Relaxed structures: Pt(111) on ZrO2(−111) (baddeleyite structure)

The metal film is strained to fit the substrate, and the learned potential PET-MAD placed it. DFT then relaxed the substrate's upper half and the film's two nearest planes, with the rest of the film rigid.

The strained film alone (52 Pt atoms), relaxed in r2SCAN+rVV10:
52
Lattice="3.2547 6.5657 0 -10.2545 6.5657 0 0 0 28.3239" pbc="T T F"
Pt -0.883 2.09 16.035
Pt 1.128 4.088 16.027
Pt -5.061 4.858 16.04
Pt -7.683 5.488 15.99
Pt 0.343 6.642 16.041
Pt -5.683 7.46 16.028
Pt -8.445 8.055 16.01
Pt -3.779 9.462 16.002
Pt -6.443 10.033 15.985
Pt -7.158 12.635 16.007
Pt -3.593 2.657 16.076
Pt -1.656 4.644 16.094
Pt -2.329 7.248 16.11
Pt -3.21 5.486 18.137
Pt -3.981 7.985 18.243
Pt 0.621 2.509 18.287
Pt -2.225 3.027 18.319
Pt -5.217 3.419 18.261
Pt -0.194 5.04 18.301
Pt -6.027 5.984 18.288
Pt -8.84 6.519 18.275
Pt 1.852 7.055 18.283
Pt -1.001 7.548 18.333
Pt -6.832 8.532 18.282
Pt -4.807 10.533 18.277
Pt -7.601 11.083 18.278
Pt 0.12 0.923 20.468
Pt -0.706 3.448 20.468
Pt -3.573 3.953 20.468
Pt -6.441 4.458 20.468
Pt 1.334 5.468 20.468
Pt -1.533 5.973 20.468
Pt -4.4 6.478 20.468
Pt -7.267 6.983 20.468
Pt 0.508 7.993 20.468
Pt -2.359 8.498 20.468
Pt -5.227 9.003 20.468
Pt -8.094 9.509 20.468
Pt -6.053 11.529 20.468
Pt -1.111 1.933 22.735
Pt 0.93 3.953 22.735
Pt -1.938 4.458 22.735
Pt -4.805 4.963 22.735
Pt -7.672 5.468 22.735
Pt 0.103 6.478 22.735
Pt -2.764 6.983 22.735
Pt -5.631 7.488 22.735
Pt -8.498 7.993 22.735
Pt -0.724 9.003 22.735
Pt -3.591 9.509 22.735
Pt -6.458 10.014 22.735
Pt -7.284 12.539 22.735

The substrate's slab alone (48 O and 24 Zr atoms), relaxed in r2SCAN+rVV10:
72
Lattice="3.2547 6.5657 0 -10.2545 6.5657 0 0 0 28.3239" pbc="T T F"
O -8.527 8.138 5.5
O -1.772 8.137 5.5
O -2.052 2.448 5.938
O -5.552 9.013 5.938
O -3.531 5.801 6.017
O -7.031 12.367 6.017
Zr -0.043 1.498 6.373
O 0.113 3.634 6.358
Zr -3.543 8.064 6.373
O -3.386 10.199 6.358
Zr -1.899 4.407 6.643
Zr -5.399 10.973 6.643
O -7.284 6 6.698
O -0.53 6 6.698
Zr -5.319 5.115 6.913
Zr 1.436 5.115 6.913
Zr -7.156 8.067 6.938
Zr -0.401 8.067 6.938
O -3.859 3.671 7.44
O -7.359 10.236 7.44
O -5.155 7.091 7.634
O 1.6 7.091 7.634
O -9.124 8.016 7.989
O -2.369 8.015 7.989
O -1.653 4.09 8.623
O -5.153 10.656 8.623
O -5.605 4.805 9.001
O 1.15 4.805 9.001
O -6.884 8.273 9.226
O -0.13 8.273 9.226
Zr -3.63 3.917 9.546
Zr -7.13 10.483 9.546
O -3.412 5.962 9.635
O -6.912 12.528 9.635
Zr -5.38 6.855 9.808
Zr 1.375 6.855 9.808
Zr -8.865 7.52 9.969
Zr -2.111 7.52 9.969
O -0.581 1.872 10.137
O -4.081 8.438 10.137
Zr -0.378 3.922 10.245
Zr -3.878 10.488 10.245
O -7.337 6.104 10.552
O -0.582 6.104 10.552
O -8.641 9.578 10.78
O -1.886 9.578 10.78
O -2.342 3.739 11.163
O -5.842 10.305 11.163
O -5.114 6.373 11.793
O 1.641 6.373 11.793
O -9.08 7.287 12.139
O -2.325 7.287 12.139
O -0.132 4.152 12.352
O -3.632 10.717 12.352
Zr 1.335 2.703 12.861
Zr -7.079 6.318 12.851
Zr -0.324 6.318 12.851
Zr -2.165 9.269 12.861
Zr -2.088 3.414 13.143
O -6.956 8.385 13.087
O -0.201 8.385 13.087
Zr -5.588 9.98 13.143
O -4.1 4.186 13.422
Zr -3.937 6.323 13.407
Zr 2.817 6.323 13.407
O -7.6 10.751 13.422
O -0.452 2.013 13.759
O -3.951 8.579 13.759
O -1.935 5.374 13.851
O -5.435 11.94 13.851
O -5.71 6.25 14.286
O 1.045 6.25 14.286

The strained film alone (52 Pt atoms), relaxed in r2SCAN+rVV10:
52
Lattice="3.2547 6.5657 0 -10.2545 6.5657 0 0 0 28.3239" pbc="T T F"
Pt -0.633 2.246 16.563
Pt -3.5 2.751 16.563
Pt 1.408 4.266 16.563
Pt -1.459 4.771 16.563
Pt -4.327 5.276 16.563
Pt -7.194 5.781 16.563
Pt 0.581 6.791 16.563
Pt -2.286 7.296 16.563
Pt -5.153 7.801 16.563
Pt -8.02 8.306 16.563
Pt -3.113 9.822 16.563
Pt -5.98 10.327 16.563
Pt -6.806 12.852 16.563
Pt 0.885 2.685 18.783
Pt -1.982 3.19 18.783
Pt -4.849 3.695 18.783
Pt 0.059 5.211 18.783
Pt -2.808 5.716 18.783
Pt -5.676 6.221 18.783
Pt -8.543 6.726 18.783
Pt 2.099 7.231 18.783
Pt -0.768 7.736 18.783
Pt -3.635 8.241 18.783
Pt -6.502 8.746 18.783
Pt -4.462 10.766 18.783
Pt -7.329 11.271 18.783
Pt 0.395 1.123 20.968
Pt -2.473 1.628 20.968
Pt -0.432 3.648 20.968
Pt -3.299 4.153 20.968
Pt -6.166 4.658 20.968
Pt 1.609 5.668 20.968
Pt -1.259 6.173 20.968
Pt -4.126 6.678 20.968
Pt -6.993 7.183 20.968
Pt -2.085 8.699 20.968
Pt -4.952 9.204 20.968
Pt -7.819 9.709 20.968
Pt -5.779 11.729 20.968
Pt -0.837 2.133 23.234
Pt -3.704 2.638 23.234
Pt 1.204 4.153 23.234
Pt -1.663 4.658 23.234
Pt -4.53 5.163 23.234
Pt -7.397 5.668 23.234
Pt 0.377 6.678 23.234
Pt -2.49 7.183 23.234
Pt -5.357 7.689 23.234
Pt -8.224 8.194 23.234
Pt -3.316 9.709 23.234
Pt -6.184 10.214 23.234
Pt -7.01 12.739 23.234
